Relaxed crystal structures

CdVO3Cl (Pnma), relaxed in r2SCAN:
{"group": "Pnma", "cell": {"a": 15.823, "b": 3.644, "c": 6.863}, "sites": [["Cd", "4c", 0.1675, 0.25, 0.077], ["V", "4c", 0.4963, 0.25, 0.8181], ["O", "4c", 0.0089, 0.25, 0.3953], ["O", "4c", 0.0786, 0.25, 0.8217], ["O", "4c", 0.4075, 0.25, 0.6816], ["Cl", "4c", 0.2307, 0.25, 0.4399]]}

Tl2TiO3 (Pnma), relaxed in r2SCAN:
{"group": "Pnma", "cell": {"a": 12.129, "b": 3.592, "c": 10.702}, "sites": [["Tl", "4c", 0.0778, 0.75, 0.3698], ["Tl", "4c", 0.2881, 0.75, 0.1421], ["Ti", "4c", 0.0211, 0.25, 0.1179], ["O", "4c", 0.951, 0.25, 0.9408], ["O", "4c", 0.1473, 0.25, 0.2216], ["O", "4c", 0.9186, 0.25, 0.2312]]}

CaVO3Cl (Pnma), relaxed in r2SCAN:
{"group": "Pnma", "cell": {"a": 16.365, "b": 3.717, "c": 6.913}, "sites": [["Ca", "4c", 0.1612, 0.25, 0.084], ["V", "4c", 0.497, 0.25, 0.8222], ["O", "4c", 0.0077, 0.25, 0.3954], ["O", "4c", 0.0764, 0.25, 0.8171], ["O", "4c", 0.4121, 0.25, 0.686], ["Cl", "4c", 0.232, 0.25, 0.4472]]}

SrVO3F (Pnma), relaxed in r2SCAN:
{"group": "Pnma", "cell": {"a": 11.966, "b": 3.682, "c": 7.347}, "sites": [["Sr", "4c", 0.2274, 0.25, 0.1248], ["V", "4c", 0.5266, 0.25, 0.8328], ["O", "4c", 0.9636, 0.25, 0.4095], ["O", "4c", 0.1411, 0.25, 0.7961], ["O", "4c", 0.42, 0.25, 0.6932], ["F", "4c", 0.1998, 0.25, 0.45]]}

BaVO3F (Pnma), relaxed in r2SCAN:
{"group": "Pnma", "cell": {"a": 12.459, "b": 3.773, "c": 7.863}, "sites": [["Ba", "4c", 0.219, 0.25, 0.099], ["V", "4c", 0.5265, 0.25, 0.8477], ["O", "4c", 0.9675, 0.25, 0.4172], ["O", "4c", 0.1426, 0.25, 0.7566], ["O", "4c", 0.4326, 0.25, 0.7026], ["F", "4c", 0.204, 0.25, 0.4223]]}

LaTiO3F (Pnma), relaxed in r2SCAN:
{"group": "Pnma", "cell": {"a": 11.541, "b": 3.809, "c": 7.317}, "sites": [["La", "4c", 0.2244, 0.25, 0.1226], ["Ti", "4c", 0.5279, 0.25, 0.8338], ["O", "4c", 0.9533, 0.25, 0.407], ["O", "4c", 0.1617, 0.25, 0.798], ["O", "4c", 0.4099, 0.25, 0.6798], ["F", "4c", 0.1925, 0.25, 0.4501]]}

SrVO3F (Pnma), relaxed in r2SCAN:
{"group": "Pnma", "cell": {"a": 18.752, "b": 3.673, "c": 5.347}, "sites": [["Sr", "4c", 0.1829, 0.75, 0.4918], ["V", "4c", 0.067, 0.25, 0.9879], ["O", "4c", 0.9613, 0.25, 1.006], ["O", "4c", 0.1219, 0.25, 0.2268], ["O", "4c", 0.1147, 0.25, 0.7299], ["F", "4c", 0.2654, 0.25, 0.4424]]}

BaVO3F (Pnma), relaxed in r2SCAN:
{"group": "Pnma", "cell": {"a": 20.296, "b": 3.77, "c": 4.448}, "sites": [["Ba", "4c", 0.1703, 0.75, 0.4261], ["V", "4c", 0.0542, 0.25, 0.8844], ["O", "4c", 0.9617, 0.25, 0.0294], ["O", "4c", 0.1333, 0.25, 0.989], ["O", "4c", 0.0594, 0.25, 0.5201], ["F", "4c", 0.2559, 0.25, 0.4305]]}

BaVO3F (Pnma), relaxed in r2SCAN:
{"group": "Pnma", "cell": {"a": 13.727, "b": 3.761, "c": 6.626}, "sites": [["Ba", "4c", 0.8606, 0.75, 0.4587], ["V", "4c", 0.91, 0.25, 0.0032], ["O", "4c", 0.0559, 0.25, 0.9646], ["O", "4c", 0.8132, 0.25, 0.1588], ["O", "4c", 0.8594, 0.25, 0.7795], ["F", "4c", 0.9768, 0.25, 0.3466]]}

SrVO3F (Pnma), relaxed in r2SCAN:
{"group": "Pnma", "cell": {"a": 13.352, "b": 3.709, "c": 6.196}, "sites": [["Sr", "4c", 0.8649, 0.75, 0.4644], ["V", "4c", 0.9063, 0.25, 0.0078], ["O", "4c", 0.0583, 0.25, 0.9577], ["O", "4c", 0.8047, 0.25, 0.1686], ["O", "4c", 0.859, 0.25, 0.7635], ["F", "4c", 0.9728, 0.25, 0.3522]]}

KMoO3F (Pnma), relaxed in PBEsol:
{"group": "Pnma", "cell": {"a": 14.713, "b": 3.747, "c": 6.837}, "sites": [["K", "4c", 0.8767, 0.75, 0.5089], ["Mo", "4c", 0.9047, 0.25, 0.0368], ["O", "4c", 0.0579, 0.25, 0.9541], ["O", "4c", 0.8011, 0.25, 0.1511], ["O", "4c", 0.8748, 0.25, 0.7934], ["F", "4c", 0.9647, 0.25, 0.3108]]}

BaVO3F (Pnma), relaxed in r2SCANh:
{"group": "Pnma", "cell": {"a": 19.385, "b": 3.807, "c": 5.451}, "sites": [["Ba", "4c", 0.1786, 0.75, 0.4829], ["V", "4c", 0.0617, 0.25, 0.9835], ["O", "4c", 0.9625, 0.25, 0.0078], ["O", "4c", 0.1157, 0.25, 0.213], ["O", "4c", 0.1052, 0.25, 0.7273], ["F", "4c", 0.2678, 0.25, 0.4694]]}

BaVO3F (Pnma), relaxed in r2SCAN:
{"group": "Pnma", "cell": {"a": 19.406, "b": 3.816, "c": 5.469}, "sites": [["Ba", "4c", 0.1789, 0.75, 0.4875], ["V", "4c", 0.0619, 0.25, 0.9879], ["O", "4c", 0.9623, 0.25, 0.0056], ["O", "4c", 0.1149, 0.25, 0.2214], ["O", "4c", 0.107, 0.25, 0.7342], ["F", "4c", 0.2681, 0.25, 0.4773]]}
